Relaxed point defects in Mg2Si2AsP3 (C2)

Each is one defect in a periodic cell, named by the atoms that it adds and removes. Nearby atoms may have rearranged, and its site needn't be the most stable one. Unless it was free, the lattice is the bulk crystal's, which may come from another functional.

Fe in place of one Si atom (As6FeMg12P18Si11, charge -2, atomic moments summing to 3.4 μB), loosely relaxed in r2SCAN:
48
Lattice="3.0899 -8.6287 5.0682 3.0899 8.6287 5.0682 -5.5876 0 10.1416" pbc="T T T"
P 0.988 -4.267 3.561
P 1.006 1.417 3.595
Mg -0.892 0.025 4.436
As 3.029 4.616 5.061
Mg 1.197 2.833 5.657
Mg 1.233 -2.922 5.753
P -0.666 -1.371 6.564
Si 3.524 0.065 7
Si 3.513 5.822 7.008
Fe 3.538 -5.659 7.061
P 1.621 -4.52 7.62
P 1.705 1.256 7.605
P 1.702 7.025 7.607
Si -0.182 -5.625 8.211
Si -0.121 0.088 8.205
Si -0.108 5.83 8.185
P 4.082 -1.345 8.663
P -1.791 1.531 8.669
Mg 2.191 -2.897 9.422
Mg -3.714 0.063 9.546
Mg 2.203 2.872 9.507
As 0.278 -6.931 10.136
As 0.307 -1.208 10.122
As 0.323 4.583 10.138
Mg -1.592 -2.891 10.759
Mg 4.38 0.071 10.781
Mg -1.601 2.921 10.835
P 2.42 -4.255 11.611
P -3.462 -1.407 11.641
P 2.401 1.492 11.652
P -3.417 4.422 11.689
Si 0.722 -5.672 12.072
Si 0.725 0.052 12.067
Si 0.716 5.861 12.083
P -1.127 1.181 12.646
P -1.1 -4.496 12.655
P -1.051 7.092 12.706
Si -2.921 -5.722 13.236
Si -2.878 5.89 13.238
Si -2.937 0.008 13.338
P 1.281 -1.394 13.715
P 1.149 4.356 13.711
Mg -0.778 2.878 14.487
Mg -0.549 -2.947 14.61
As -2.468 -6.884 15.175
As -2.434 -1.266 15.242
Mg 1.491 0.02 15.85
P -0.427 1.518 16.612

Fe in place of one Si atom (As6FeMg12P18Si11, atomic moments summing to 3.4 μB), relaxed in r2SCAN:
48
Lattice="3.0899 -8.6287 5.0682 3.0899 8.6287 5.0682 -5.5876 0 10.1416" pbc="T T T"
P 0.985 -4.284 3.599
P 0.939 1.401 3.553
Mg -0.92 -0.056 4.466
As 3.045 4.583 5.05
Mg 1.16 2.867 5.641
Mg 1.283 -2.93 5.754
P -0.649 -1.433 6.576
Fe 3.56 -5.65 7.034
Si 3.522 0.1 7.011
Si 3.517 5.79 7.02
P 1.673 1.266 7.565
P 1.701 6.984 7.612
P 1.704 -4.5 7.703
Si -0.137 -5.666 8.22
Si -0.128 0.072 8.188
Si -0.14 5.828 8.199
P -1.824 1.49 8.647
P -1.858 -4.278 8.673
P 4.076 -1.322 8.677
Mg 2.188 -2.822 9.519
Mg -3.694 -0.027 9.502
Mg 2.137 2.882 9.47
As 0.313 -6.94 10.142
As 0.296 -1.153 10.143
As 0.247 4.556 10.141
Mg -1.552 -2.886 10.78
Mg 4.383 0.053 10.83
Mg -1.69 2.882 10.785
P 2.405 -4.252 11.626
P -3.465 -1.43 11.628
P 2.444 1.521 11.616
Si 0.724 -5.682 12.078
Si 0.733 0.121 12.065
Si 0.727 5.796 12.086
P -1.144 1.241 12.648
P -1.095 -4.51 12.67
P -1.062 7.02 12.677
Si -2.913 -5.703 13.253
Si -2.935 0.019 13.274
Si -2.914 5.892 13.269
P 1.296 -1.329 13.702
Mg -0.57 -2.836 14.503
Mg -0.689 2.881 14.527
As -2.408 -6.909 15.188
As -2.47 -1.201 15.232
Mg 1.518 0.015 15.866
P -0.42 -4.122 16.678
P -0.39 1.512 16.651

Fe in place of one Si atom (As6FeMg12P18Si11, charge +2, atomic moments summing to 2 μB), loosely relaxed in r2SCAN:
48
Lattice="3.0899 -8.6287 5.0682 3.0899 8.6287 5.0682 -5.5876 0 10.1416" pbc="T T T"
P 1.003 1.483 3.476
P 0.948 -4.264 3.623
Mg -0.908 -0.034 4.461
As 3.081 4.551 5.094
Mg 1.277 -2.904 5.739
Mg 1.144 2.912 5.671
P -0.655 -1.445 6.556
Fe 3.559 -5.65 7.04
Si 3.523 0.106 7.024
Si 3.519 5.806 7.041
P 1.65 1.256 7.535
P 1.745 -4.597 7.649
P 1.706 6.991 7.63
Si -0.172 -5.726 8.177
Si -0.151 0.061 8.164
Si -0.155 5.84 8.193
P -1.859 1.474 8.622
P -1.805 -4.264 8.67
P 4.075 -1.338 8.681
Mg 2.083 2.887 9.433
Mg 2.173 -2.826 9.498
Mg -3.698 -0.056 9.486
As 0.334 -6.927 10.122
As 0.282 -1.151 10.12
As 0.2 4.56 10.13
Mg -1.548 -2.874 10.793
Mg 4.347 0.013 10.849
Mg -1.669 2.834 10.756
P 2.378 -4.232 11.611
P -3.474 -1.396 11.635
P 2.431 1.509 11.559
Si 0.743 0.104 12.046
Si 0.71 -5.672 12.07
Si 0.723 5.778 12.073
P -1.1 -4.5 12.699
P -1.089 1.275 12.66
P -1.09 6.985 12.655
Si -2.945 -5.64 13.268
Si -2.853 0.034 13.253
Si -2.907 5.865 13.343
P 1.294 -1.317 13.703
Mg -0.561 -2.833 14.517
Mg -0.617 2.876 14.576
As -2.471 -1.186 15.24
As -2.427 -6.837 15.268
Mg 1.535 0.015 15.861
P -0.445 -4.202 16.744
P -0.358 1.505 16.725

Fe in place of one Si atom (As6FeMg12P18Si11, charge +4), relaxed in r2SCAN:
48
Lattice="3.0899 -8.6287 5.0682 3.0899 8.6287 5.0682 -5.5876 0 10.1416" pbc="T T T"
P 0.965 1.457 3.375
P 0.912 -4.269 3.625
Mg -0.868 -0.071 4.487
As 3.049 4.56 5.092
Mg 1.086 2.921 5.628
Mg 1.323 -2.919 5.741
P -0.633 -1.501 6.566
Fe 3.546 -5.667 7.021
Si 3.517 0.113 6.993
Si 3.514 5.818 7.048
P 1.63 1.248 7.464
P 1.7 6.992 7.642
P 1.819 -4.666 7.72
Si -0.218 -5.703 8.143
Si -0.162 0.066 8.142
Si -0.158 5.857 8.182
P -1.887 1.462 8.579
P -1.824 -4.249 8.666
P 4.081 -1.306 8.666
Mg -3.708 -0.08 9.446
Mg 2.001 2.9 9.361
Mg 2.156 -2.781 9.521
As 0.401 -6.886 10.064
As 0.262 -1.127 10.105
As 0.118 4.569 10.122
Mg -1.746 2.811 10.726
Mg -1.55 -2.853 10.787
Mg 4.362 0.017 10.869
P 2.436 1.567 11.498
P 2.359 -4.205 11.601
P -3.5 -1.365 11.627
Si 0.76 0.142 12.011
Si 0.702 -5.653 12.06
Si 0.695 5.773 12.062
P -1.08 1.298 12.649
P -1.113 6.989 12.62
P -1.097 -4.48 12.708
Si -2.964 -5.607 13.244
Si -2.824 0.037 13.251
Si -2.913 5.881 13.348
P 1.339 -1.25 13.68
Mg -0.47 -2.808 14.52
Mg -0.645 2.897 14.572
As -2.426 -1.197 15.22
As -2.363 -6.763 15.27
Mg 1.538 0.032 15.861
P -0.342 1.52 16.724
P -0.556 -4.199 16.777

Fe in place of one Si atom (As6FeMg12P18Si11, charge -4, atomic moments summing to 2.5 μB), loosely relaxed in r2SCAN:
48
Lattice="3.0899 -8.6287 5.0682 3.0899 8.6287 5.0682 -5.5876 0 10.1416" pbc="T T T"
P 0.99 -4.255 3.544
P 0.997 1.434 3.586
Mg -0.865 0.034 4.449
As 3.073 -6.864 5.052
As 3.02 4.639 5.058
Mg 1.205 2.833 5.641
Mg 1.212 -2.942 5.76
P -0.655 -1.364 6.583
Si 3.507 0.052 7
Si 3.511 5.847 7.004
Fe 3.545 -5.676 7.069
P 1.642 -4.526 7.61
P 1.708 1.272 7.615
P 1.697 7.055 7.594
Si -0.16 -5.588 8.211
Si -0.119 0.108 8.211
Si -0.095 5.833 8.174
P 4.066 -1.379 8.645
P -1.797 1.542 8.696
Mg 2.161 -2.923 9.411
Mg -3.751 0.104 9.548
Mg 2.265 2.857 9.528
As 0.283 -6.93 10.138
As 0.294 -1.206 10.132
As 0.39 4.595 10.127
Mg 4.351 0.067 10.741
Mg -1.616 -2.889 10.765
Mg -1.525 2.94 10.844
P 2.43 -4.261 11.606
P -3.469 -1.378 11.637
P 2.399 1.481 11.675
P -3.382 4.362 11.687
Si 0.728 -5.676 12.083
Si 0.722 0.042 12.092
Si 0.723 5.875 12.094
P -1.111 -4.512 12.643
P -1.12 1.172 12.649
P -1.049 7.114 12.7
Si -2.939 -5.746 13.221
Si -2.871 5.877 13.189
Si -2.946 0.022 13.357
P 1.274 -1.422 13.732
P 1.136 4.354 13.715
Mg -0.804 2.883 14.48
Mg -0.56 -2.992 14.633
As -2.443 -1.292 15.24
Mg 1.486 0.028 15.841
P -0.446 1.506 16.589

Fe in place of one Si atom (As6FeMg12P18Si11, charge -3, atomic moments summing to 2.7 μB), loosely relaxed in r2SCAN:
48
Lattice="3.0899 -8.6287 5.0682 3.0899 8.6287 5.0682 -5.5876 0 10.1416" pbc="T T T"
P 1.009 -4.259 3.553
P 1.008 1.44 3.611
Mg -0.868 0.036 4.423
As 3.023 4.651 5.053
Mg 1.228 2.829 5.664
Mg 1.222 -2.939 5.767
P -0.668 -1.358 6.556
Si 3.525 0.046 7.006
Si 3.519 5.838 7.01
Fe 3.541 -5.671 7.051
P 1.619 -4.527 7.617
P 1.71 1.247 7.625
P 1.69 7.03 7.591
Si -0.184 -5.584 8.209
Si -0.133 0.092 8.208
Si -0.111 5.826 8.181
P 4.073 -1.386 8.656
P -1.788 1.545 8.693
Mg 2.157 -2.921 9.409
Mg -3.743 0.093 9.536
Mg 2.254 2.868 9.523
As 0.29 -6.915 10.124
As 0.299 -1.2 10.133
As 0.375 4.594 10.133
Mg -1.613 -2.884 10.775
Mg 4.369 0.071 10.75
Mg -1.556 2.94 10.854
P 2.43 -4.268 11.606
P -3.472 -1.376 11.641
P 2.408 1.491 11.667
P -3.392 4.394 11.675
Si 0.726 -5.677 12.078
Si 0.729 0.056 12.079
Si 0.733 5.86 12.101
P -1.132 1.162 12.645
P -1.111 -4.514 12.656
P -1.031 7.1 12.705
Si -2.936 -5.76 13.218
Si -2.865 5.878 13.188
Si -2.963 0.023 13.369
P 1.275 -1.403 13.725
P 1.118 4.353 13.738
Mg -0.818 2.878 14.469
Mg -0.559 -2.966 14.63
As -2.496 -6.874 15.166
As -2.441 -1.281 15.251
Mg 1.503 0.028 15.849
P -0.443 1.503 16.57

Fe in place of one Si atom (As6FeMg12P18Si11, charge -1, atomic moments summing to 4.1 μB), loosely relaxed in r2SCAN:
48
Lattice="3.0899 -8.6287 5.0682 3.0899 8.6287 5.0682 -5.5876 0 10.1416" pbc="T T T"
P 0.979 -4.271 3.569
P 1.003 1.413 3.587
Mg -0.904 0.003 4.442
As 3.039 4.597 5.06
Mg 1.234 -2.908 5.735
Mg 1.184 2.849 5.666
P -0.667 -1.385 6.566
Fe 3.531 -5.653 7.047
Si 3.522 0.07 6.998
Si 3.51 5.814 7.009
P 1.625 -4.502 7.631
P 1.696 1.255 7.589
P 1.702 7.013 7.612
Si -0.174 -5.646 8.217
Si -0.122 0.08 8.199
Si -0.116 5.83 8.191
P 4.078 -1.337 8.667
P -1.8 1.515 8.659
Mg 2.186 -2.87 9.457
Mg -3.701 0.031 9.532
Mg 2.172 2.875 9.489
As 0.289 -6.936 10.141
As 0.304 -1.192 10.127
As 0.3 4.578 10.141
Mg -1.578 -2.887 10.763
Mg 4.366 0.055 10.803
Mg -1.601 2.896 10.814
P 2.411 -4.251 11.618
P -3.464 -1.415 11.636
P 2.408 1.504 11.637
Si 0.723 -5.675 12.076
Si 0.73 0.067 12.067
Si 0.714 5.848 12.081
P -1.094 -4.493 12.661
P -1.119 1.204 12.655
P -1.068 7.067 12.696
Si -2.918 -5.699 13.24
Si -2.92 0.01 13.309
Si -2.894 5.888 13.261
P 1.287 -1.377 13.712
P 1.181 4.357 13.712
Mg -0.734 2.877 14.513
Mg -0.551 -2.912 14.583
As -2.464 -6.898 15.173
As -2.445 -1.247 15.23
Mg 1.497 0.017 15.853
P -0.411 1.515 16.644
P -0.325 -4.196 16.74

Fe in place of one Si atom (As6FeMg12P18Si11, charge +1, atomic moments summing to 2.8 μB), loosely relaxed in r2SCAN:
48
Lattice="3.0899 -8.6287 5.0682 3.0899 8.6287 5.0682 -5.5876 0 10.1416" pbc="T T T"
P 0.938 1.377 3.514
P 0.961 -4.26 3.618
Mg -0.94 -0.063 4.465
As 3.112 -6.882 5.142
As 3.079 4.561 5.062
Mg 1.152 2.886 5.633
Mg 1.275 -2.88 5.73
P -0.649 -1.425 6.57
Si 3.53 0.106 7.036
Si 3.526 5.793 7.023
Fe 3.618 -5.644 7.081
P 1.662 1.268 7.547
P 1.726 -4.555 7.598
P 1.703 6.968 7.619
Si -0.134 -5.714 8.187
Si -0.145 0.08 8.18
Si -0.152 5.828 8.186
P -1.837 1.505 8.65
P -1.798 -4.269 8.67
P 4.082 -1.341 8.684
Mg 2.182 -2.842 9.479
Mg -3.675 -0.014 9.534
Mg 2.104 2.894 9.451
As 0.314 -6.934 10.138
As 0.298 -1.148 10.126
As 0.222 4.572 10.144
Mg -1.542 -2.876 10.788
Mg 4.33 0.006 10.847
Mg -1.679 2.875 10.796
P 2.39 -4.245 11.603
P -3.46 -1.408 11.647
P 2.428 1.512 11.579
Si 0.718 -5.673 12.074
Si 0.736 0.111 12.059
Si 0.738 5.8 12.088
P -1.095 -4.497 12.69
P -1.113 1.258 12.672
P -1.046 7.03 12.704
Si -2.924 -5.648 13.302
Si -2.885 0.019 13.292
Si -2.881 5.892 13.301
P 1.307 -1.318 13.706
Mg -0.542 -2.824 14.508
Mg -0.613 2.871 14.58
As -2.438 -1.194 15.252
Mg 1.534 0.011 15.881
P -0.425 -4.108 16.699
P -0.355 1.508 16.738

Fe in place of one Si atom (As6FeMg12P18Si11, charge +3, atomic moments summing to 1.5 μB), loosely relaxed in r2SCAN:
48
Lattice="3.0899 -8.6287 5.0682 3.0899 8.6287 5.0682 -5.5876 0 10.1416" pbc="T T T"
P 0.991 1.488 3.45
P 0.938 -4.248 3.611
Mg -0.894 -0.043 4.466
As 3.058 4.559 5.075
Mg 1.291 -2.887 5.726
Mg 1.118 2.925 5.656
P -0.647 -1.45 6.564
Fe 3.539 -5.638 7.022
Si 3.522 0.121 7.006
Si 3.514 5.819 7.023
P 1.64 1.26 7.506
P 1.708 7.004 7.623
P 1.739 -4.583 7.67
Si -0.178 -5.714 8.18
Si -0.154 0.068 8.16
Si -0.155 5.863 8.185
P -1.877 1.464 8.597
P -1.815 -4.269 8.677
P 4.075 -1.314 8.671
Mg 2.066 2.894 9.398
Mg 2.178 -2.8 9.508
Mg -3.708 -0.071 9.453
As 0.357 -6.927 10.115
As 0.282 -1.138 10.118
As 0.176 4.582 10.133
Mg -1.682 2.824 10.726
Mg -1.545 -2.868 10.787
Mg 4.344 0.019 10.84
P 2.425 1.547 11.542
P 2.369 -4.21 11.613
P -3.476 -1.396 11.601
Si 0.748 0.117 12.035
Si 0.71 -5.663 12.062
Si 0.73 5.776 12.085
P -1.098 1.28 12.642
P -1.108 6.974 12.619
P -1.103 -4.499 12.696
Si -2.967 -5.63 13.234
Si -2.865 0.037 13.221
Si -2.925 5.865 13.323
P 1.298 -1.293 13.697
Mg -0.565 -2.8 14.485
Mg -0.639 2.882 14.561
As -2.415 -6.806 15.236
As -2.473 -1.165 15.219
Mg 1.532 0.037 15.854
P -0.47 -4.186 16.711
P -0.366 1.516 16.703
